Relaxed surfaces of ScInRh2 (Fm-3m)

Miller indices refer to the conventional cell with roughly a = 6.4 Å. A slab's termination, or an adsorbate's site, needn't be the most stable one. Unless it was free, the lattice is the bulk crystal's, which may come from another functional.

A (110) slab (7 In, 14 Rh and 7 Sc atoms), relaxed in r2SCAN:
28
Lattice="4.52 0 0 0 6.3922 0 0 0 28.4599" pbc="T T F"
In 0 3.196 7.218
Sc 0 0 7.482
Rh 2.26 1.675 7.613
Rh 2.26 4.717 7.613
In 2.26 0 9.723
Rh 0 1.596 9.68
Sc 2.26 3.196 9.697
Rh 0 4.796 9.68
Sc 0 0 11.954
Rh 2.26 1.597 11.983
In 0 3.196 11.956
Rh 2.26 4.795 11.983
In 2.26 0 14.23
Rh 0 1.598 14.23
Sc 2.26 3.196 14.23
Rh 0 4.794 14.23
Sc 0 0 16.506
Rh 2.26 1.597 16.477
In 0 3.196 16.504
Rh 2.26 4.795 16.477
In 2.26 0 18.736
Rh 0 1.596 18.78
Sc 2.26 3.196 18.762
Rh 0 4.796 18.78
Rh 2.26 1.675 20.847
Rh 2.26 4.717 20.847
Sc 0 0 20.978
In 0 3.196 21.242

A (331) slab (14 In, 28 Rh and 14 Sc atoms), relaxed in r2SCAN:
56
Lattice="9.0399 0 0 2.26 9.851 0 0 0 25.1653" pbc="T T F"
Sc 2.259 9.585 7.669
In 2.257 6.533 7.919
In 6.775 6.719 8.042
Rh 4.414 8.112 8.099
Rh 9.137 8.109 8.1
Rh 4.515 5.224 8.723
Rh 9.035 5.222 8.7
Sc 2.244 3.619 8.927
Sc 6.793 3.639 8.925
Rh 9.039 2.005 9.352
In 2.331 0.532 9.489
In 6.708 0.534 9.487
Rh 4.519 2.116 9.455
Rh 6.78 8.813 9.956
Rh 2.258 8.802 10.067
Sc 4.505 7.232 10.432
Sc 9.053 7.231 10.433
Rh 6.785 5.652 10.729
Rh 2.253 5.665 10.77
In 9.036 4.13 11.149
In 4.524 4.152 11.181
Rh 2.251 2.587 11.432
Rh 6.788 2.574 11.443
Sc 4.524 1.024 11.815
Sc 9.035 1.028 11.819
Rh 4.501 9.354 12.164
Rh 9.057 9.357 12.166
In 6.78 7.798 12.514
In 2.26 7.756 12.651
Rh 4.539 6.2 13.002
Rh 9.023 6.198 12.999
Sc 6.785 4.676 13.346
Sc 2.256 4.679 13.35
Rh 4.529 3.116 13.734
Rh 9.032 3.129 13.722
In 2.256 1.551 13.984
In 6.784 1.573 14.017
Rh 4.527 0.038 14.395
Rh 9.035 0.051 14.437
Sc 4.534 8.322 14.734
Sc 9.026 8.323 14.733
Rh 6.782 6.752 15.099
Rh 2.26 6.742 15.21
Rh 2.261 3.588 15.711
In 4.449 5.172 15.677
In 9.112 5.169 15.679
Rh 6.781 3.699 15.813
Sc 4.536 2.085 16.238
Sc 9.026 2.064 16.24
Rh 2.265 0.479 16.442
Rh 6.785 0.481 16.466
Rh 4.626 7.442 17.066
Rh 8.943 7.445 17.065
In 2.264 8.836 17.123
In 6.783 9.021 17.246
Sc 6.781 5.969 17.496

A (111) slab (8 In, 16 Rh and 8 Sc atoms), relaxed in r2SCAN:
32
Lattice="4.52 0 0 0 7.8288 0 0 0 29.6621" pbc="T T F"
Sc 0 0.033 7.715
Rh 0 2.505 8.607
Rh 2.26 6.574 8.583
In 0 5.139 9.115
In 2.26 1.364 9.255
Rh 2.26 3.955 10.175
Rh 0 7.801 10.244
Sc 0 2.62 11.146
Sc 2.26 6.511 11.149
Rh 0 5.232 12.024
Rh 2.26 1.29 12.085
In 2.26 3.915 12.943
In 0 7.828 13.003
Rh 0 2.614 13.926
Rh 2.26 6.523 13.916
Sc 0 5.209 14.811
Sc 2.26 1.315 14.851
Rh 0 0.001 15.746
Rh 2.26 3.91 15.736
In 0 2.609 16.719
In 2.26 6.525 16.659
Rh 2.26 1.292 17.638
Rh 0 5.234 17.577
Sc 0 0.013 18.513
Sc 2.26 3.904 18.517
Rh 2.26 6.551 19.418
Rh 0 2.569 19.488
In 0 5.16 20.407
In 2.26 1.385 20.547
Rh 2.26 4.019 21.055
Rh 0 7.779 21.079
Sc 2.26 6.491 21.947

A (210) slab (16 In, 32 Rh and 16 Sc atoms), relaxed in r2SCAN:
64
Lattice="6.3922 0 0 0 14.2934 0 0 0 26.3347" pbc="T T F"
Rh 1.626 2.066 7.732
Rh 4.766 2.066 7.732
In 3.196 14.211 7.93
Sc 0 0.057 8.196
In 0 7.069 8.151
Sc 3.196 6.964 8.302
Rh 1.569 5.074 8.959
Rh 4.823 5.074 8.959
Rh 1.678 12.264 9.026
Rh 4.714 12.264 9.026
In 3.196 10.051 9.392
Sc 0 10.143 9.529
In 0 2.926 9.623
Sc 3.196 2.885 9.573
Rh 1.607 7.924 10.237
Rh 4.785 7.924 10.237
Rh 1.609 0.736 10.299
Rh 4.784 0.736 10.299
Sc 0 5.749 11.027
In 0 12.881 11.037
Sc 3.196 12.878 11.027
In 3.196 5.728 11.057
Rh 1.593 10.687 11.693
Rh 4.799 10.687 11.693
Rh 1.601 3.581 11.772
Rh 4.792 3.581 11.772
Sc 0 1.426 12.418
In 3.196 1.429 12.441
Sc 3.196 8.606 12.44
In 0 8.583 12.452
Rh 1.598 6.444 13.172
Rh 4.794 6.444 13.172
Rh 1.598 13.567 13.163
Rh 4.794 13.567 13.163
In 0 4.289 13.893
Sc 3.196 4.292 13.916
Sc 0 11.405 13.894
In 3.196 11.428 13.882
Rh 1.596 2.137 14.563
Rh 4.797 2.137 14.563
Rh 1.603 9.324 14.641
Rh 4.789 9.324 14.641
Sc 0 7.133 15.308
In 3.196 7.13 15.297
In 0 14.283 15.277
Sc 3.196 14.261 15.308
Rh 1.588 4.981 16.036
Rh 4.805 4.981 16.036
Rh 1.589 12.087 16.098
Rh 4.803 12.087 16.098
In 3.196 2.792 16.712
Sc 0 2.832 16.761
Sc 3.196 9.868 16.806
In 0 9.96 16.943
Rh 1.518 7.747 17.309
Rh 4.874 7.747 17.309
Rh 1.627 0.644 17.375
Rh 4.766 0.644 17.375
Sc 0 13.047 18.033
Sc 3.196 5.66 18.139
In 3.196 12.942 18.184
In 0 5.8 18.405
Rh 1.57 3.651 18.603
Rh 4.822 3.651 18.603
